Relaxed structures: Im-3m Mo(110) on Cmcm BaZnOS(110)

12 cells of Mo(110) on 2 of BaZnOS(110), with [001] along [001]; the film is strained by +0.5% and −3.2% in the plane and +1.0% along its normal. The learned potential PET-MAD placed the film on the substrate, for up to three pairs of terminations. DFT then relaxed up to 6 Å on each side of the interface, with the rest of the substrate held and the rest of the film rigid, and the same atoms of each slab alone.

The interface (Ba20Mo72O20S20Zn20), relaxed in r2SCAN+rVV10:
152
Lattice="6.0943 0 0 0 13.4263 0 0 0 44.8" pbc="T T F"
S 1.523 3.465 6.837
S 1.523 10.178 6.837
Ba 4.57 2.953 7.417
Ba 4.57 9.666 7.417
Ba 1.523 0.067 8.081
Ba 1.523 6.78 8.081
S 4.569 6.024 8.17
S 4.569 12.737 8.17
Zn 1.523 3.237 9.099
Zn 1.523 9.95 9.099
O 3.061 2.078 9.581
O 6.072 2.082 9.582
O 3.061 8.791 9.581
O 6.072 8.795 9.582
Zn 4.569 0.824 9.905
Zn 4.569 7.537 9.905
S 1.524 5.017 10.656
S 1.524 11.73 10.656
Ba 4.571 3.988 11.03
Ba 4.571 10.701 11.03
Ba 1.522 1.367 11.808
Ba 1.522 8.08 11.808
S 4.569 0.287 12.158
S 4.569 7 12.158
Zn 1.524 4.467 12.922
Zn 1.524 11.18 12.922
O 0 3.259 13.292
O 3.047 3.259 13.292
O 0 9.972 13.292
O 3.047 9.972 13.292
Zn 4.571 2.05 13.663
Zn 4.571 8.764 13.663
S 1.524 6.209 14.445
S 1.524 12.922 14.445
Ba 4.571 5.146 14.771
Ba 4.571 11.859 14.771
Ba 1.524 2.523 15.574
Ba 1.524 9.236 15.574
S 4.571 1.46 15.9
S 4.571 8.173 15.9
Zn 1.524 5.619 16.682
Zn 1.524 12.332 16.682
O 0 4.41 17.052
O 3.047 4.41 17.052
O 0 11.123 17.052
O 3.047 11.123 17.052
Zn 4.571 3.202 17.422
Zn 4.571 9.915 17.422
S 1.524 0.647 18.205
S 1.524 7.36 18.205
Ba 4.571 6.297 18.53
Ba 4.571 13.01 18.53
Ba 1.524 3.675 19.334
Ba 1.524 10.388 19.334
S 4.571 2.611 19.659
S 4.571 9.325 19.659
Zn 1.522 0.102 20.487
Zn 1.525 6.758 20.472
O 3.068 5.616 20.715
O 6.084 5.609 20.723
O 3.046 12.326 20.806
O 6.093 12.325 20.805
Zn 4.573 4.396 20.977
Zn 4.569 11.118 21.129
S 1.519 1.79 22.154
Ba 4.566 0.796 22.373
Ba 4.569 7.364 22.371
S 1.522 8.21 22.399
Ba 1.52 11.474 23.091
S 4.558 4.191 23.17
S 4.567 10.303 23.222
Ba 1.514 4.827 23.387
Zn 1.518 1.172 24.457
O 0.017 13.173 24.522
O 3.021 13.174 24.525
Zn 4.567 11.911 24.721
Zn 1.521 8.505 24.765
Zn 4.58 3.062 24.993
O 0.042 5.615 25.622
O 2.996 5.613 25.621
Mo 0.019 13.153 26.577
Mo 3.021 13.154 26.576
Mo 1.521 6.525 26.768
Mo 4.566 6.474 26.77
Mo 3.077 8.758 26.91
Mo 6.057 8.758 26.91
Mo 1.52 10.905 26.944
Mo 1.519 1.992 26.965
Mo 0.009 4.117 26.989
Mo 3.032 4.114 26.987
Mo 4.566 1.81 27.099
Mo 4.566 10.919 27.081
Mo 1.52 4.216 29.1
Mo 4.567 4.197 29.106
Mo 3.047 6.437 29.071
Mo 6.088 6.438 29.071
Mo 1.52 8.648 29.075
Mo 4.567 8.637 29.118
Mo 0.007 10.927 29.128
Mo 3.032 10.928 29.128
Mo 1.52 13.119 29.09
Mo 4.567 13.098 29.146
Mo 0.002 1.875 29.151
Mo 3.038 1.875 29.151
Mo 1.52 6.407 31.345
Mo 4.567 6.406 31.345
Mo 3.042 8.645 31.344
Mo 6.092 8.645 31.344
Mo 1.52 1.943 31.363
Mo 4.567 1.937 31.37
Mo 3.044 4.174 31.356
Mo 6.09 4.174 31.356
Mo 1.52 10.884 31.361
Mo 4.567 10.876 31.36
Mo 3.041 13.12 31.367
Mo 6.093 13.12 31.366
Mo 3.044 1.934 33.597
Mo 6.091 1.934 33.597
Mo 1.52 4.172 33.597
Mo 4.567 4.172 33.597
Mo 3.044 6.41 33.597
Mo 6.091 6.41 33.597
Mo 1.52 8.647 33.597
Mo 4.567 8.647 33.597
Mo 3.044 10.885 33.597
Mo 6.091 10.885 33.597
Mo 1.52 13.123 33.597
Mo 4.567 13.123 33.597
Mo 1.523 1.934 35.84
Mo 4.57 1.934 35.84
Mo -0.001 4.172 35.84
Mo 3.047 4.172 35.84
Mo 1.523 6.409 35.84
Mo 4.57 6.409 35.84
Mo -0.001 8.647 35.84
Mo 3.047 8.647 35.84
Mo 1.523 10.885 35.84
Mo 4.57 10.885 35.84
Mo -0.001 13.123 35.84
Mo 3.047 13.123 35.84
Mo 0.001 1.933 37.991
Mo 3.048 1.933 37.991
Mo 1.524 4.17 37.991
Mo 4.571 4.17 37.991
Mo 0.001 6.408 37.991
Mo 3.048 6.408 37.991
Mo 1.524 8.646 37.991
Mo 4.571 8.646 37.991
Mo 0.001 10.883 37.991
Mo 3.048 10.883 37.991
Mo 1.524 13.121 37.991
Mo 4.571 13.121 37.991

The strained slab of Im-3m Mo(110) alone (Mo72), relaxed in r2SCAN+rVV10:
72
Lattice="6.0943 0 0 0 13.4263 0 0 0 25.6" pbc="T T F"
Mo 1.518 1.976 7.283
Mo 4.566 1.976 7.283
Mo 3.042 4.214 7.283
Mo 6.089 4.214 7.283
Mo 1.518 6.452 7.283
Mo 4.566 6.452 7.283
Mo 3.042 8.69 7.283
Mo 6.089 8.69 7.283
Mo 1.518 10.927 7.283
Mo 4.566 10.927 7.283
Mo 3.042 13.165 7.283
Mo 6.089 13.165 7.283
Mo 3.041 1.976 9.413
Mo 6.088 1.976 9.413
Mo 1.518 4.214 9.413
Mo 4.565 4.214 9.413
Mo 3.041 6.452 9.413
Mo 6.088 6.452 9.413
Mo 1.518 8.689 9.413
Mo 4.565 8.689 9.413
Mo 3.041 10.927 9.413
Mo 6.088 10.927 9.413
Mo 1.518 13.165 9.413
Mo 4.565 13.165 9.413
Mo 1.518 1.977 11.668
Mo 4.565 1.977 11.668
Mo 3.041 4.215 11.668
Mo 6.088 4.215 11.668
Mo 1.518 6.452 11.668
Mo 4.565 6.452 11.668
Mo 3.041 8.69 11.668
Mo 6.088 8.69 11.668
Mo 1.518 10.928 11.668
Mo 4.565 10.928 11.668
Mo 3.041 13.165 11.668
Mo 6.088 13.165 11.668
Mo 3.041 1.977 13.916
Mo 6.088 1.977 13.916
Mo 1.517 4.215 13.916
Mo 4.564 4.215 13.916
Mo 3.041 6.452 13.916
Mo 6.088 6.452 13.916
Mo 1.517 8.69 13.916
Mo 4.564 8.69 13.916
Mo 3.041 10.928 13.916
Mo 6.088 10.928 13.916
Mo 1.517 13.166 13.916
Mo 4.564 13.166 13.916
Mo 1.52 1.977 16.159
Mo 4.567 1.977 16.159
Mo 3.044 4.215 16.159
Mo 6.091 4.215 16.159
Mo 1.52 6.452 16.159
Mo 4.567 6.452 16.159
Mo 3.044 8.69 16.159
Mo 6.091 8.69 16.159
Mo 1.52 10.928 16.159
Mo 4.567 10.928 16.159
Mo 3.044 13.165 16.159
Mo 6.091 13.165 16.159
Mo 3.045 1.975 18.309
Mo 6.092 1.975 18.309
Mo 1.521 4.213 18.309
Mo 4.568 4.213 18.309
Mo 3.045 6.451 18.309
Mo 6.092 6.451 18.309
Mo 1.521 8.689 18.309
Mo 4.568 8.689 18.309
Mo 3.045 10.926 18.309
Mo 6.092 10.926 18.309
Mo 1.521 13.164 18.309
Mo 4.568 13.164 18.309

The interface (Ba20Mo72O20S20Zn20), relaxed in r2SCAN+rVV10:
152
Lattice="6.0943 0 0 0 13.4263 0 0 0 44.8" pbc="T T F"
Ba 1.526 0.262 6.877
S 4.569 5.927 6.895
Ba 1.526 6.975 6.877
S 4.569 12.64 6.895
Zn 1.525 3.242 8.212
Zn 1.525 9.956 8.212
O 0.084 2.05 8.291
O 2.96 2.047 8.285
O 0.084 8.763 8.291
O 2.96 8.76 8.285
Zn 4.571 0.891 8.403
Zn 4.571 7.605 8.403
S 1.524 5.123 9.357
S 1.524 11.836 9.357
Ba 4.571 4.001 9.485
Ba 4.571 10.714 9.485
Ba 1.522 1.305 10.63
Ba 1.522 8.018 10.63
S 4.568 0.315 10.77
S 4.568 7.028 10.77
Zn 1.524 4.447 11.607
Zn 1.524 11.161 11.607
O 0 3.259 11.945
O 3.047 3.259 11.945
O 0 9.972 11.945
O 3.047 9.972 11.945
Zn 4.571 2.05 12.315
Zn 4.571 8.764 12.315
S 1.524 6.209 13.098
S 1.524 12.922 13.098
Ba 4.571 5.146 13.423
Ba 4.571 11.859 13.423
Ba 1.524 2.523 14.226
Ba 1.524 9.236 14.226
S 4.571 1.46 14.552
S 4.571 8.173 14.552
Zn 1.524 5.619 15.335
Zn 1.524 12.332 15.335
O 0 4.41 15.705
O 3.047 4.41 15.705
O 0 11.123 15.705
O 3.047 11.123 15.705
Zn 4.571 3.202 16.075
Zn 4.571 9.915 16.075
S 1.524 0.647 16.857
S 1.524 7.36 16.857
Ba 4.571 6.297 17.183
Ba 4.571 13.01 17.183
Ba 1.524 3.675 17.986
Ba 1.524 10.388 17.986
S 4.571 2.611 18.312
S 4.571 9.325 18.312
Zn 1.524 0.057 19.094
Zn 1.524 6.77 19.094
O 3.058 5.56 19.43
O 6.086 5.558 19.429
O 0.006 12.267 19.436
O 3.042 12.267 19.437
Zn 4.572 4.349 19.809
Zn 4.571 11.057 19.785
S 1.525 1.808 20.734
S 1.519 8.409 20.689
Ba 4.572 0.63 20.823
Ba 4.565 7.367 20.879
Ba 1.525 11.415 21.772
Ba 1.525 5.096 21.851
S 4.571 10.613 22.045
S 4.572 4.093 22.105
Zn 1.529 0.895 22.916
O 3.155 13.364 23.067
O 5.997 13.361 23.068
O 3.103 6.635 23.522
O 6.071 6.618 23.54
Zn 4.574 12.223 23.928
Ba 4.58 1.903 23.987
Ba 4.598 8.623 24.108
Zn 4.576 5.496 24.264
Zn 1.546 6.822 24.622
S 1.535 2.311 25.072
S 1.537 10.259 25.051
Mo 1.539 4.19 26.763
Mo 3.086 6.334 26.818
Mo 6.087 6.334 26.815
Mo 1.54 8.56 26.83
Mo 3.112 10.935 26.797
Mo 6.06 10.934 26.8
Mo 1.538 13.128 26.795
Mo 4.585 4.16 26.9
Mo 4.585 13.121 26.857
Mo 0.008 1.906 26.977
Mo 3.066 1.905 26.977
Mo 4.586 8.618 27.076
Mo 1.538 6.385 29.032
Mo 1.538 10.871 29.023
Mo 0.017 13.096 29.032
Mo 3.059 13.096 29.031
Mo 1.538 1.919 29.09
Mo 0.019 4.149 29.066
Mo 3.057 4.149 29.066
Mo 4.585 6.372 29.073
Mo 0.027 8.647 29.057
Mo 3.049 8.648 29.057
Mo 4.585 10.9 29.112
Mo 4.585 1.911 29.161
Mo 0.011 1.916 31.318
Mo 3.065 1.916 31.318
Mo 1.538 4.154 31.301
Mo 4.585 4.169 31.333
Mo 0.018 6.397 31.31
Mo 3.058 6.397 31.31
Mo 1.538 8.637 31.301
Mo 4.585 8.623 31.329
Mo 0.015 10.87 31.297
Mo 3.061 10.871 31.297
Mo 1.538 13.103 31.305
Mo 4.585 13.101 31.345
Mo 1.538 1.917 33.555
Mo 4.586 1.917 33.555
Mo 0.015 4.154 33.555
Mo 3.062 4.154 33.555
Mo 1.538 6.392 33.555
Mo 4.586 6.392 33.555
Mo 0.015 8.63 33.555
Mo 3.062 8.63 33.555
Mo 1.538 10.868 33.555
Mo 4.586 10.868 33.555
Mo 0.015 13.105 33.555
Mo 3.062 13.105 33.555
Mo 0.018 1.917 35.798
Mo 3.065 1.917 35.798
Mo 1.541 4.154 35.798
Mo 4.588 4.154 35.798
Mo 0.018 6.392 35.798
Mo 3.065 6.392 35.798
Mo 1.541 8.63 35.798
Mo 4.588 8.63 35.798
Mo 0.018 10.867 35.798
Mo 3.065 10.867 35.798
Mo 1.541 13.105 35.798
Mo 4.588 13.105 35.798
Mo 1.542 1.915 37.949
Mo 4.589 1.915 37.949
Mo 0.019 4.153 37.949
Mo 3.066 4.153 37.949
Mo 1.542 6.391 37.949
Mo 4.589 6.391 37.949
Mo 0.019 8.628 37.949
Mo 3.066 8.628 37.949
Mo 1.542 10.866 37.949
Mo 4.589 10.866 37.949
Mo 0.019 13.104 37.949
Mo 3.066 13.104 37.949

The interface (Ba20Mo72O20S20Zn20), relaxed in r2SCAN+rVV10:
152
Lattice="6.0943 0 0 0 13.4263 0 0 0 44.8" pbc="T T F"
Zn 1.523 2.069 6.913
Zn 1.523 8.782 6.913
O 3.07 1.114 7.275
O 6.076 1.108 7.277
O 3.07 7.827 7.275
O 6.076 7.821 7.277
Zn 4.57 0.054 7.513
Zn 4.57 6.768 7.513
S 1.522 4.039 8.003
S 1.522 10.752 8.003
Ba 4.571 2.984 8.43
Ba 4.571 9.697 8.43
Ba 1.523 0.135 9.283
Ba 1.523 6.848 9.283
S 4.567 5.845 9.602
S 4.567 12.558 9.602
Zn 1.524 3.32 10.262
Zn 1.524 10.033 10.262
O 3.054 2.145 10.699
O 6.088 2.144 10.699
O 3.054 8.859 10.699
O 6.088 8.857 10.699
Zn 4.57 0.936 11.06
Zn 4.57 7.65 11.06
S 1.524 5.057 11.857
S 1.524 11.771 11.857
Ba 4.571 3.994 12.182
Ba 4.571 10.707 12.182
Ba 1.524 1.372 12.986
Ba 1.524 8.085 12.986
S 4.571 0.308 13.311
S 4.571 7.022 13.311
Zn 1.524 4.467 14.094
Zn 1.524 11.18 14.094
O 0 3.259 14.464
O 3.047 3.259 14.464
O 0 9.972 14.464
O 3.047 9.972 14.464
Zn 4.571 2.05 14.834
Zn 4.571 8.764 14.834
S 1.524 6.209 15.616
S 1.524 12.922 15.616
Ba 4.571 5.146 15.942
Ba 4.571 11.859 15.942
Ba 1.524 2.523 16.745
Ba 1.524 9.236 16.745
S 4.571 1.46 17.071
S 4.571 8.173 17.071
Zn 1.524 5.619 17.853
Zn 1.524 12.332 17.853
O 0 4.41 18.223
O 3.047 4.41 18.223
O 0 11.123 18.223
O 3.047 11.123 18.223
Zn 4.571 3.202 18.593
Zn 4.571 9.915 18.593
S 1.523 0.652 19.346
S 1.523 7.379 19.348
Ba 4.57 6.329 19.693
Ba 4.57 13.018 19.701
Ba 1.523 3.658 20.46
Ba 1.523 10.351 20.496
S 4.57 2.644 20.867
S 4.57 9.341 20.869
Zn 1.522 0.108 21.579
Zn 1.522 6.862 21.603
O 3.044 5.581 21.894
O 6.093 5.583 21.895
O 3.055 12.276 21.944
O 6.083 12.277 21.945
Zn 4.569 4.46 22.327
Zn 4.569 11.116 22.368
S 1.522 1.688 23.194
S 1.522 8.382 23.297
Ba 4.569 0.87 23.497
Ba 4.569 7.577 23.568
Ba 1.521 4.676 23.914
Ba 1.521 11.491 24.015
S 4.567 10.603 24.833
S 4.567 4.546 24.897
Mo 4.565 3.003 26.831
Mo 1.518 7.565 26.778
Mo 4.566 12.153 26.79
Mo 0.007 0.843 26.915
Mo 3.03 0.843 26.914
Mo 3.079 5.367 26.884
Mo 6.052 5.368 26.884
Mo 3.082 9.789 26.878
Mo 6.049 9.789 26.878
Mo 1.518 3.068 27.032
Mo 4.566 7.588 26.996
Mo 1.518 12.047 27.072
Mo 1.518 0.872 29.132
Mo 4.565 0.859 29.063
Mo 3.046 3.109 29.079
Mo 6.084 3.109 29.078
Mo 4.565 5.328 29.074
Mo 1.518 5.367 29.093
Mo 0.01 7.576 29.063
Mo 3.025 7.576 29.063
Mo 1.518 9.78 29.1
Mo 4.565 9.821 29.057
Mo 3.05 12.036 29.097
Mo 6.08 12.036 29.097
Mo 3.044 0.864 31.34
Mo 6.086 0.864 31.34
Mo 1.518 3.102 31.345
Mo 4.565 3.109 31.329
Mo 3.04 5.34 31.322
Mo 6.091 5.34 31.322
Mo 1.518 7.573 31.343
Mo 4.565 7.576 31.329
Mo 3.04 9.803 31.325
Mo 6.09 9.803 31.325
Mo 1.518 12.046 31.343
Mo 4.565 12.04 31.334
Mo 1.518 0.86 33.575
Mo 4.565 0.86 33.575
Mo 3.042 3.098 33.575
Mo 6.089 3.098 33.575
Mo 1.518 5.336 33.575
Mo 4.565 5.336 33.575
Mo 3.042 7.574 33.575
Mo 6.089 7.574 33.575
Mo 1.518 9.811 33.575
Mo 4.565 9.811 33.575
Mo 3.042 12.049 33.575
Mo 6.089 12.049 33.575
Mo 3.044 0.86 35.818
Mo 6.092 0.86 35.818
Mo 1.521 3.098 35.818
Mo 4.568 3.098 35.818
Mo 3.044 5.336 35.818
Mo 6.092 5.336 35.818
Mo 1.521 7.573 35.818
Mo 4.568 7.573 35.818
Mo 3.044 9.811 35.818
Mo 6.092 9.811 35.818
Mo 1.521 12.049 35.818
Mo 4.568 12.049 35.818
Mo 1.522 0.859 37.968
Mo 4.569 0.859 37.968
Mo 3.046 3.096 37.968
Mo 6.093 3.096 37.968
Mo 1.522 5.334 37.968
Mo 4.569 5.334 37.968
Mo 3.046 7.572 37.968
Mo 6.093 7.572 37.968
Mo 1.522 9.81 37.968
Mo 4.569 9.81 37.968
Mo 3.046 12.047 37.968
Mo 6.093 12.047 37.968
